Relaxed structures from a DFT study of the ligand transfer F* + BBr3 → Br* + BFBr2, which hands Br to the added Al atom (originally bonded to 5 F) on α-AlF3(01-12) with one added AlF3 unit

They can include metastable forms and reference structures, such as a clean host or a free molecule. Learned potentials proposed many of the starting structures, and made any amorphous part.

A slab (Al49BBr3F147), relaxed in r2SCAN+rVV10 with the first 56 atoms held:
200
Lattice="13.872 0 0 0.5614 13.8607 0 0 0 27.5" pbc="T T F"
F 6.68 0.451 6
F 13.616 0.451 6.001
F 3.353 3.916 6
F 10.285 3.914 6.001
F 6.958 7.379 6.001
F 13.898 7.383 6
F 3.633 10.847 6
F 10.57 10.849 6
F 1.965 0.369 7.363
F 8.901 0.369 7.363
F 3.991 1.794 7.396
F 10.927 1.794 7.397
F 5.574 3.834 7.363
F 12.509 3.834 7.362
F 0.663 5.26 7.395
F 7.6 5.259 7.396
F 2.246 7.3 7.363
F 9.181 7.299 7.362
F 4.272 8.725 7.396
F 11.207 8.725 7.395
F 5.854 10.765 7.363
F 12.791 10.765 7.363
F 0.944 12.19 7.396
F 7.88 12.19 7.396
Al 0.153 0.141 7.579
Al 7.089 0.141 7.579
Al 3.762 3.606 7.579
Al 10.697 3.606 7.58
Al 0.434 7.072 7.579
Al 7.37 7.071 7.579
Al 4.042 10.536 7.579
Al 10.978 10.537 7.579
Al 3.605 0.18 7.966
Al 10.541 0.18 7.967
Al 0.277 3.646 7.966
Al 7.214 3.645 7.967
Al 3.886 7.111 7.966
Al 10.822 7.111 7.965
Al 0.559 10.576 7.966
Al 7.494 10.576 7.966
F 6.93 1.913 8.076
F 13.866 1.913 8.076
F 2.002 3.298 8.083
F 8.938 3.297 8.086
F 3.603 5.378 8.076
F 10.539 5.378 8.075
F 5.611 6.763 8.085
F 12.546 6.763 8.082
F 7.211 8.843 8.075
F 14.147 8.843 8.077
F 2.283 10.227 8.084
F 9.219 10.228 8.083
F 3.883 12.308 8.076
F 10.819 12.308 8.077
F 5.891 13.693 8.084
F 12.827 13.693 8.084
F 11.034 3.353 9.424
F 7.745 6.804 9.426
F 0.8 6.856 9.433
F 4.419 10.25 9.417
F 11.349 10.276 9.43
F 8.042 13.735 9.424
F 4.099 3.344 9.454
F 1.081 13.777 9.453
F 3.292 0.62 9.603
F 10.248 0.605 9.623
F 13.873 4.03 9.603
F 6.949 4.063 9.625
F 3.568 7.526 9.614
F 10.515 7.539 9.616
F 14.114 10.94 9.624
F 7.178 10.996 9.617
F 5.475 0.589 10.847
F 4.563 12.384 10.833
F 12.404 0.619 10.941
F 7.649 2.009 10.909
F 4.275 5.462 10.883
F 11.202 5.494 10.9
F 5.726 7.516 10.875
F 12.664 7.585 10.937
F 7.87 8.944 10.894
F 2.405 10.968 10.877
F 9.335 11 10.886
F 11.497 12.418 10.892
F 0.686 2.012 11.05
F 2.127 4.046 11.047
F 9.073 4.091 10.979
F 0.946 8.93 11.012
Al 7.222 0.274 11.143
Al 7.473 7.199 11.142
Al 4.153 10.653 11.131
Al 11.091 10.682 11.148
Al 0.283 0.255 11.215
Al 3.904 3.721 11.207
Al 10.811 3.744 11.154
Al 0.54 7.202 11.185
Al 3.758 0.254 11.302
Al 0.374 3.763 11.327
Al 4.011 7.186 11.345
Al 10.688 0.288 11.368
Al 7.358 3.736 11.383
Al 10.947 7.228 11.354
Al 0.687 10.669 11.374
Al 7.623 10.674 11.355
F 12.505 3.366 11.499
F 13.95 5.522 11.462
F 3.514 2.002 11.641
F 10.398 2.048 11.633
F 5.635 3.354 11.565
F 7.085 5.501 11.628
F 2.264 6.848 11.603
F 9.191 6.89 11.61
F 3.77 8.956 11.613
F 10.675 8.989 11.619
F 5.87 10.347 11.616
F 12.799 10.346 11.636
F 7.379 12.438 11.62
F 14.295 12.408 11.561
F 2.584 13.764 11.586
F 9.493 13.802 11.622
F 6.89 0.735 12.89
F 3.823 4.183 12.94
F 10.683 4.207 12.938
F 7.153 7.658 12.88
F 3.844 11.123 12.877
F 10.771 11.157 12.885
F 0.023 0.498 12.973
F 14.153 7.436 12.994
F 4.787 13.742 12.991
F 11.068 0.009 13.09
F 7.697 3.481 13.127
F 0.411 3.818 13.076
F 4.392 6.929 13.065
F 11.315 6.97 13.076
F 7.996 10.401 13.084
F 1.088 10.49 13.099
F 2.197 0.638 14.242
F 4.342 2.034 14.301
F 9.055 0.635 14.408
F 11.229 2.167 14.399
F 2.365 7.528 14.445
F 9.288 7.609 14.39
F 4.516 9.039 14.416
F 11.466 9.11 14.426
F 5.975 11.01 14.444
F 12.922 11.1 14.445
F 8.133 12.534 14.433
Al 7.319 0.411 14.535
F 2.231 3.361 14.489
F 7.869 5.603 14.475
Al 7.553 7.335 14.529
Al 4.234 10.772 14.524
Al 11.182 10.848 14.535
Al 10.917 3.888 14.624
F 5.727 4.059 14.634
F 1.289 12.518 14.623
Al 3.915 0.336 14.723
Al 0.438 0.397 14.735
F 13.893 2.116 14.705
Al 3.977 3.776 14.694
Al 0.635 7.313 14.726
Al 10.84 0.414 14.915
Al 0.534 3.782 14.87
F 0.882 5.533 14.878
Al 4.129 7.267 14.891
Al 11.034 7.367 14.89
Al 7.75 10.779 14.923
Al 7.486 3.85 14.998
F 0.436 9.029 15.004
Al 0.809 10.799 14.954
F 5.668 0.067 15.125
F 9.292 3.522 15.123
F 12.624 4.134 15.088
F 3.741 5.495 15.096
F 10.684 5.572 15.101
F 5.929 6.978 15.084
F 12.807 7.024 15.123
F 7.418 8.978 15.148
F 2.629 10.452 15.147
F 9.551 10.493 15.105
F 4.123 12.456 15.117
F 12.604 0.067 15.159
F 7.19 2.03 15.197
F 11.029 12.48 15.162
F 1.076 0.826 16.41
F 3.503 0.843 16.381
F 3.605 3.265 16.412
F 10.505 0.881 16.48
F 3.901 7.688 16.493
F 10.742 7.776 16.483
F 7.457 11.2 16.506
F 1.044 3.384 16.562
F 7.33 4.263 16.601
F 0.491 11.047 16.57
Al 2.299 2.088 16.972
Br 1.214 7.33 17.441
Br 12.484 5.51 18.347
B 13.321 7.201 18.275
F 2.333 2.053 18.6
Br 12.615 8.732 19.083

A slab (Al49BBr3F147), relaxed in r2SCAN+rVV10 with the first 56 atoms held:
200
Lattice="13.872 0 0 0.5614 13.8607 0 0 0 27.5" pbc="T T F"
F 6.68 0.451 6
F 13.616 0.451 6.001
F 3.353 3.916 6
F 10.285 3.914 6.001
F 6.958 7.379 6.001
F 13.898 7.383 6
F 3.633 10.847 6
F 10.57 10.849 6
F 1.965 0.369 7.363
F 8.901 0.369 7.363
F 3.991 1.794 7.396
F 10.927 1.794 7.397
F 5.574 3.834 7.363
F 12.509 3.834 7.362
F 0.663 5.26 7.395
F 7.6 5.259 7.396
F 2.246 7.3 7.363
F 9.181 7.299 7.362
F 4.272 8.725 7.396
F 11.207 8.725 7.395
F 5.854 10.765 7.363
F 12.791 10.765 7.363
F 0.944 12.19 7.396
F 7.88 12.19 7.396
Al 0.153 0.141 7.579
Al 7.089 0.141 7.579
Al 3.762 3.606 7.579
Al 10.697 3.606 7.58
Al 0.434 7.072 7.579
Al 7.37 7.071 7.579
Al 4.042 10.536 7.579
Al 10.978 10.537 7.579
Al 3.605 0.18 7.966
Al 10.541 0.18 7.967
Al 0.277 3.646 7.966
Al 7.214 3.645 7.967
Al 3.886 7.111 7.966
Al 10.822 7.111 7.965
Al 0.559 10.576 7.966
Al 7.494 10.576 7.966
F 6.93 1.913 8.076
F 13.866 1.913 8.076
F 2.002 3.298 8.083
F 8.938 3.297 8.086
F 3.603 5.378 8.076
F 10.539 5.378 8.075
F 5.611 6.763 8.085
F 12.546 6.763 8.082
F 7.211 8.843 8.075
F 14.147 8.843 8.077
F 2.283 10.227 8.084
F 9.219 10.228 8.083
F 3.883 12.308 8.076
F 10.819 12.308 8.077
F 5.891 13.693 8.084
F 12.827 13.693 8.084
F 11.037 3.353 9.427
F 0.813 6.845 9.404
F 7.743 6.802 9.426
F 4.4 10.263 9.447
F 11.352 10.275 9.425
F 8.044 13.734 9.423
F 4.094 3.342 9.452
F 1.081 13.784 9.46
F 3.291 0.608 9.605
F 10.249 0.606 9.623
F 13.878 4.015 9.609
F 6.952 4.065 9.624
F 3.562 7.527 9.613
F 10.498 7.539 9.611
F 7.181 10.995 9.617
F 14.134 10.956 9.626
F 5.475 0.586 10.843
F 12.405 0.619 10.937
F 7.651 2.009 10.906
F 4.264 5.458 10.874
F 11.2 5.494 10.895
F 5.722 7.511 10.869
F 12.654 7.591 10.886
F 7.877 8.939 10.891
F 9.34 11.002 10.882
F 4.562 12.377 10.871
F 11.501 12.418 10.888
F 9.074 4.091 10.982
F 0.949 8.935 10.963
F 2.411 10.973 10.951
Al 7.222 0.273 11.141
F 0.684 2.023 11.092
F 2.122 4.051 11.066
Al 0.533 7.215 11.127
Al 7.469 7.199 11.143
Al 11.092 10.682 11.142
Al 0.281 0.254 11.221
Al 3.905 3.718 11.203
Al 10.812 3.745 11.156
Al 4.161 10.647 11.195
Al 3.758 0.249 11.305
Al 0.371 3.777 11.344
Al 4.006 7.183 11.341
Al 10.94 7.23 11.344
Al 10.689 0.288 11.368
Al 7.358 3.735 11.383
F 13.939 5.542 11.429
Al 0.687 10.666 11.381
Al 7.629 10.671 11.353
F 12.508 3.374 11.514
F 3.513 2 11.634
F 10.403 2.049 11.633
F 5.635 3.35 11.556
F 7.082 5.499 11.628
F 2.247 6.853 11.593
F 9.188 6.887 11.612
F 3.768 8.941 11.628
F 10.674 8.989 11.614
F 5.887 10.33 11.62
F 12.798 10.336 11.618
F 7.383 12.436 11.62
F 14.294 12.404 11.579
F 2.581 13.77 11.591
F 9.494 13.803 11.622
F 6.889 0.744 12.884
F 3.833 4.174 12.933
F 10.687 4.208 12.94
F 14.097 7.488 12.924
F 7.139 7.656 12.883
F 10.791 11.159 12.881
F 13.879 0.495 12.974
F 3.909 11.073 12.963
F 4.792 13.754 12.99
F 11.071 0.012 13.089
F 7.693 3.484 13.128
F 0.39 3.931 13.104
F 4.395 6.904 13.055
F 11.32 6.968 13.063
F 1.032 10.42 13.114
F 8.017 10.39 13.077
F 2.192 0.647 14.237
F 4.334 2.037 14.297
F 9.06 0.641 14.406
F 11.236 2.171 14.4
F 2.335 7.493 14.362
F 9.279 7.604 14.369
F 4.51 9.001 14.427
F 11.47 9.096 14.407
F 8.147 12.54 14.392
Al 7.323 0.412 14.526
F 2.22 3.398 14.482
F 7.853 5.607 14.485
Al 7.54 7.341 14.534
Al 11.189 10.838 14.531
F 6.013 11.016 14.451
F 12.929 11.056 14.468
Al 10.918 3.887 14.628
F 5.726 4.053 14.645
Al 0.606 7.318 14.602
F 1.267 12.516 14.606
Al 3.914 0.338 14.712
Al 0.437 0.402 14.725
F 13.914 2.137 14.672
Al 3.977 3.772 14.686
Al 4.271 10.743 14.677
Al 10.841 0.416 14.916
Al 0.531 3.806 14.892
Al 4.103 7.249 14.871
Al 11.023 7.367 14.884
Al 7.771 10.787 14.907
Al 7.487 3.851 15.002
F 0.877 5.586 15.013
Al 0.812 10.784 14.968
F 5.672 0.07 15.12
F 9.292 3.523 15.119
F 12.623 4.136 15.129
F 3.733 5.483 15.07
F 10.686 5.573 15.09
F 5.914 6.988 15.106
F 12.814 7.028 15.099
F 2.586 10.441 15.094
F 9.567 10.478 15.084
F 4.112 12.484 15.119
F 12.606 0.088 15.167
F 7.193 2.028 15.196
F 0.493 8.96 15.15
F 7.425 8.984 15.161
F 11.045 12.476 15.153
F 1.068 0.841 16.401
F 3.501 0.854 16.373
F 3.594 3.269 16.405
F 10.497 0.887 16.479
F 3.772 7.609 16.468
F 10.721 7.766 16.473
F 7.578 11.25 16.495
F 1.039 3.385 16.572
F 7.34 4.255 16.608
F 0.49 11.073 16.577
Al 2.3 2.09 16.971
Br 4.704 10.231 17.33
B 4.449 11.947 18.242
F 2.342 2.052 18.6
Br 2.685 12.429 18.658
Br 5.941 12.974 18.729

A slab (Al49BrF146), relaxed in r2SCAN+rVV10 with the first 56 atoms held:
196
Lattice="13.872 0 0 0.5614 13.8607 0 0 0 27.5" pbc="T T F"
F 6.68 0.451 6
F 13.616 0.451 6.001
F 3.353 3.916 6
F 10.285 3.914 6.001
F 6.958 7.379 6.001
F 13.898 7.383 6
F 3.633 10.847 6
F 10.57 10.849 6
F 1.965 0.369 7.363
F 8.901 0.369 7.363
F 3.991 1.794 7.396
F 10.927 1.794 7.397
F 5.574 3.834 7.363
F 12.509 3.834 7.362
F 0.663 5.26 7.395
F 7.6 5.259 7.396
F 2.246 7.3 7.363
F 9.181 7.299 7.362
F 4.272 8.725 7.396
F 11.207 8.725 7.395
F 5.854 10.765 7.363
F 12.791 10.765 7.363
F 0.944 12.19 7.396
F 7.88 12.19 7.396
Al 0.153 0.141 7.579
Al 7.089 0.141 7.579
Al 3.762 3.606 7.579
Al 10.697 3.606 7.58
Al 0.434 7.072 7.579
Al 7.37 7.071 7.579
Al 4.042 10.536 7.579
Al 10.978 10.537 7.579
Al 3.605 0.18 7.966
Al 10.541 0.18 7.967
Al 0.277 3.646 7.966
Al 7.214 3.645 7.967
Al 3.886 7.111 7.966
Al 10.822 7.111 7.965
Al 0.559 10.576 7.966
Al 7.494 10.576 7.966
F 6.93 1.913 8.076
F 13.866 1.913 8.076
F 2.002 3.298 8.083
F 8.938 3.297 8.086
F 3.603 5.378 8.076
F 10.539 5.378 8.075
F 5.611 6.763 8.085
F 12.546 6.763 8.082
F 7.211 8.843 8.075
F 14.147 8.843 8.077
F 2.283 10.227 8.084
F 9.219 10.228 8.083
F 3.883 12.308 8.076
F 10.819 12.308 8.077
F 5.891 13.693 8.084
F 12.827 13.693 8.084
F 11.034 3.353 9.427
F 0.813 6.846 9.406
F 7.741 6.805 9.428
F 4.416 10.25 9.419
F 11.349 10.275 9.431
F 8.043 13.734 9.424
F 4.089 3.346 9.457
F 1.082 13.784 9.461
F 3.293 0.619 9.603
F 10.252 0.602 9.624
F 13.89 4.011 9.612
F 6.956 4.062 9.626
F 3.562 7.528 9.613
F 10.498 7.538 9.612
F 14.119 10.949 9.625
F 7.182 10.992 9.619
F 5.477 0.588 10.847
F 4.564 12.383 10.831
F 12.409 0.614 10.94
F 7.655 2.007 10.912
F 4.263 5.462 10.879
F 11.199 5.492 10.895
F 5.721 7.515 10.871
F 12.653 7.59 10.887
F 7.868 8.941 10.903
F 2.404 10.966 10.893
F 9.338 10.999 10.896
F 11.503 12.414 10.893
F 9.075 4.09 10.99
F 0.947 8.934 10.97
Al 7.225 0.273 11.144
F 0.688 2.02 11.102
F 2.124 4.052 11.089
Al 0.531 7.212 11.13
Al 7.467 7.197 11.147
Al 4.155 10.652 11.135
Al 0.285 0.252 11.224
Al 3.907 3.72 11.213
Al 10.813 3.742 11.159
Al 11.093 10.679 11.15
Al 3.761 0.253 11.303
Al 4.006 7.185 11.344
Al 10.94 7.227 11.346
Al 10.692 0.285 11.369
Al 7.359 3.733 11.387
Al 0.37 3.775 11.352
F 13.939 5.54 11.429
Al 0.688 10.662 11.382
Al 7.625 10.672 11.36
F 12.508 3.367 11.505
F 3.515 2.001 11.642
F 10.403 2.045 11.633
F 5.637 3.346 11.552
F 7.079 5.498 11.627
F 2.246 6.858 11.593
F 9.186 6.888 11.611
F 3.768 8.955 11.613
F 10.675 8.987 11.617
F 5.871 10.346 11.619
F 12.802 10.336 11.633
F 7.38 12.436 11.621
F 14.304 12.398 11.578
F 2.587 13.764 11.587
F 9.497 13.798 11.62
F 6.894 0.732 12.89
F 3.856 4.184 12.944
F 10.698 4.204 12.943
F 14.092 7.484 12.928
F 7.136 7.648 12.887
F 3.848 11.126 12.878
F 10.793 11.155 12.893
F 13.886 0.482 12.977
F 4.791 13.741 12.989
F 11.076 0.006 13.088
F 7.686 3.485 13.133
F 0.366 3.934 13.113
F 4.394 6.918 13.057
F 11.32 6.964 13.063
F 1.064 10.423 13.119
F 8 10.398 13.089
F 2.197 0.627 14.239
F 4.321 2.035 14.301
F 2.334 7.477 14.343
F 9.061 0.624 14.398
F 11.24 2.165 14.391
F 9.275 7.589 14.367
F 4.504 9.034 14.387
F 11.449 9.094 14.402
F 8.135 12.528 14.431
Al 7.324 0.405 14.535
F 2.22 3.429 14.469
F 7.839 5.601 14.504
Al 7.536 7.333 14.541
Al 4.242 10.768 14.523
Al 11.188 10.834 14.547
F 5.981 10.997 14.451
F 12.937 11.03 14.498
Al 10.923 3.88 14.633
Al 0.608 7.312 14.606
F 1.276 12.502 14.603
Al 3.915 0.333 14.723
Al 0.442 0.391 14.733
F 13.929 2.126 14.67
Al 3.974 3.776 14.702
F 5.725 4.043 14.669
Al 10.844 0.414 14.914
Al 0.533 3.798 14.902
Al 4.099 7.27 14.881
Al 11.019 7.363 14.886
Al 7.757 10.776 14.932
Al 7.487 3.84 15.015
F 0.866 5.584 15.029
Al 0.831 10.778 14.99
F 5.668 0.07 15.119
F 9.295 3.518 15.114
F 12.623 4.12 15.149
F 3.748 5.497 15.101
F 10.694 5.568 15.091
F 5.903 7.005 15.109
F 12.813 7.044 15.103
F 2.642 10.452 15.145
F 9.556 10.493 15.112
F 4.13 12.452 15.113
F 12.61 0.08 15.165
F 7.2 2.019 15.198
F 0.525 8.959 15.154
F 7.428 8.977 15.158
F 11.054 12.475 15.157
F 1.073 0.817 16.406
F 3.5 0.829 16.383
F 3.582 3.247 16.408
F 3.752 7.724 16.445
F 10.495 0.893 16.471
F 10.715 7.772 16.469
F 7.467 11.208 16.51
F 1.046 3.361 16.574
F 7.352 4.229 16.624
F 0.536 11.073 16.597
Al 2.301 2.059 17.023
Br 2.357 1.998 19.239
